Relaxed structures: P42/mnm SnO2(110) on I4/mmm Ca4Bi2O(001)

2 cells of SnO2(110) on 2 of Ca4Bi2O(001), with [1-10] along [1-10]; the film is strained by +4.2% and −0.6% in the plane and −1.3% along its normal. The learned potential PET-MAD placed the film on the substrate, for up to three pairs of terminations. DFT then relaxed up to 6 Å on each side of the interface, with the rest of the substrate held and the rest of the film rigid, and the same atoms of each slab alone.

The interface (12 Bi, 24 Ca, 54 O and 24 Sn atoms), relaxed in r2SCAN+rVV10:
114
Lattice="4.7218 4.7218 0 -4.7218 4.7218 0 0 0 57.6" pbc="T T F"
Ca -0.003 4.722 7.293
Ca 4.719 4.722 7.293
Bi 2.355 2.361 7.437
Bi 2.355 7.083 7.437
Ca 0 2.36 9.82
Ca -2.363 4.721 9.818
O -0.001 4.72 9.755
Ca 2.358 4.721 9.818
O 4.721 4.72 9.755
Ca -0.001 7.082 9.82
Bi -2.361 2.361 12.138
Bi 2.361 2.361 12.138
Ca 0 0 12.509
Ca 0 4.722 12.509
Ca -2.361 2.361 15.367
Ca 2.361 2.361 15.367
Bi 0 0 15.738
Bi 0 4.722 15.738
O -2.361 2.361 18.055
Ca 0 2.361 18.055
O 2.361 2.361 18.055
Ca -2.361 4.722 18.055
Ca 2.361 4.722 18.055
Ca 0 7.083 18.055
Bi 0 0 20.371
Bi 0 4.722 20.371
Ca -2.361 2.361 20.742
Ca 2.361 2.361 20.742
Ca 0 0 23.6
Ca 0 4.722 23.6
Bi -2.361 2.361 23.971
Bi 2.361 2.361 23.971
O 0.014 0.031 25.968
O -0.032 4.707 25.968
Ca 2.351 4.719 26.238
Ca 0.002 7.09 26.24
Ca -0.014 2.366 26.268
Ca -2.369 4.731 26.269
Bi 2.467 2.49 28.561
Bi 2.224 6.968 28.58
Ca 0.151 0.159 29.421
Ca -0.133 4.569 29.419
O 0.518 1.74 30.979
O -1.712 4.221 30.978
O 0.823 4.453 31.901
O 0.305 8.636 31.897
Sn -0.626 2.945 32.237
Sn 2.894 4.123 32.228
Sn -2.917 5.37 32.23
O 2.665 6.215 32.224
Sn 0.623 6.573 32.244
O -1.462 6.799 32.218
O 0.628 1.847 33.532
O -1.812 4.133 33.534
O 2.923 4.15 34.249
O 0.587 6.543 34.259
O -1.51 2.073 35.547
O 0.314 3.914 35.527
O -3.886 4.437 35.531
O -2.045 6.26 35.546
Sn 0.584 1.814 35.566
Sn -1.787 4.166 35.567
Sn 1.764 5.356 35.572
Sn -0.608 7.71 35.574
O 2.937 4.173 36.83
O 0.576 6.534 36.83
O 0.576 1.812 37.586
O -1.785 4.173 37.586
Sn -0.603 2.994 38.867
Sn 2.938 4.175 38.867
O 0.848 4.439 38.867
Sn -2.964 5.355 38.867
O 2.666 6.271 38.866
Sn 0.577 6.536 38.867
O -1.513 6.8 38.867
O 0.305 8.631 38.866
O 0.576 1.812 40.147
O -1.784 4.173 40.147
O 2.937 4.173 40.904
O 0.576 6.534 40.904
Sn 0.577 1.814 42.184
O -1.513 2.079 42.184
O 0.305 3.91 42.183
Sn -1.784 4.175 42.184
O -3.874 4.439 42.184
Sn 1.758 5.355 42.184
O -2.056 6.271 42.183
Sn -0.603 7.715 42.184
O 2.937 4.173 43.465
O 0.576 6.534 43.465
O 0.576 1.812 44.221
O -1.785 4.173 44.221
Sn -0.605 2.991 45.447
Sn -2.966 5.352 45.447
Sn 2.936 4.172 45.531
O 0.835 4.433 45.485
O 2.675 6.272 45.485
Sn 0.575 6.533 45.531
O -1.526 6.793 45.485
O 0.314 8.633 45.485
O 0.574 1.81 46.743
O -1.786 4.171 46.743
O 2.933 4.168 47.557
O 0.572 6.529 47.557
Sn 0.573 1.809 48.727
Sn -1.787 4.17 48.727
O -1.478 2.119 48.978
O 0.262 3.858 48.979
O -3.839 4.48 48.978
Sn 1.753 5.351 48.997
O -2.098 6.219 48.979
Sn -0.608 7.712 48.997
O 2.932 4.17 50.118
O 0.571 6.53 50.118

The strained slab of P42/mnm SnO2(110) alone (48 O and 24 Sn atoms), relaxed in r2SCAN+rVV10:
72
Lattice="4.7218 4.7218 0 -4.7218 4.7218 0 0 0 33.6" pbc="T T F"
O 0.341 1.681 7.209
O -2.02 4.042 7.209
Sn -0.839 2.862 8.33
Sn -3.2 5.223 8.329
O 0.65 4.351 8.365
O 2.394 6.095 8.365
O -1.711 6.711 8.365
O 0.033 8.456 8.365
Sn 2.702 4.042 8.604
Sn 0.342 6.403 8.604
O 0.342 1.682 9.773
O -2.019 4.043 9.773
O 2.703 4.043 10.579
O 0.342 6.404 10.579
Sn 0.343 1.683 11.793
O -1.759 1.942 11.84
O 0.084 3.785 11.84
Sn -2.018 4.044 11.793
O -4.12 4.303 11.84
O -2.277 6.146 11.84
Sn 1.523 5.224 11.88
Sn -0.838 7.585 11.88
O 2.705 4.045 13.105
O 0.344 6.406 13.105
O 0.344 1.684 13.861
O -2.017 4.045 13.861
Sn -0.836 2.866 15.142
Sn 2.706 4.047 15.142
O 0.615 4.311 15.142
Sn -3.197 5.226 15.142
O 2.434 6.142 15.141
Sn 0.345 6.408 15.142
O -1.745 6.672 15.142
O 0.073 8.503 15.141
O 0.344 1.684 16.422
O -2.017 4.045 16.422
O 2.705 4.045 17.179
O 0.344 6.406 17.179
Sn 0.345 1.686 18.459
O -1.746 1.95 18.459
O 0.073 3.781 18.459
Sn -2.016 4.047 18.459
O -4.106 4.311 18.459
Sn 1.525 5.227 18.459
O -2.288 6.142 18.459
Sn -0.836 7.587 18.459
O 2.705 4.045 19.74
O 0.344 6.406 19.74
O 0.344 1.684 20.496
O -2.017 4.045 20.496
Sn -0.838 2.863 21.722
Sn -3.199 5.224 21.722
Sn 2.703 4.044 21.806
O 0.602 4.304 21.76
O 2.443 6.144 21.76
Sn 0.342 6.404 21.806
O -1.759 6.665 21.76
O 0.082 8.505 21.76
O 0.342 1.682 23.019
O -2.019 4.043 23.019
O 2.7 4.04 23.832
O 0.339 6.401 23.832
Sn 0.341 1.681 25.003
Sn -2.02 4.042 25.003
O -1.711 1.991 25.253
O 0.03 3.73 25.255
O -4.072 4.352 25.253
Sn 1.52 5.223 25.273
O -2.331 6.091 25.255
Sn -0.841 7.584 25.273
O 2.699 4.042 26.394
O 0.338 6.402 26.394
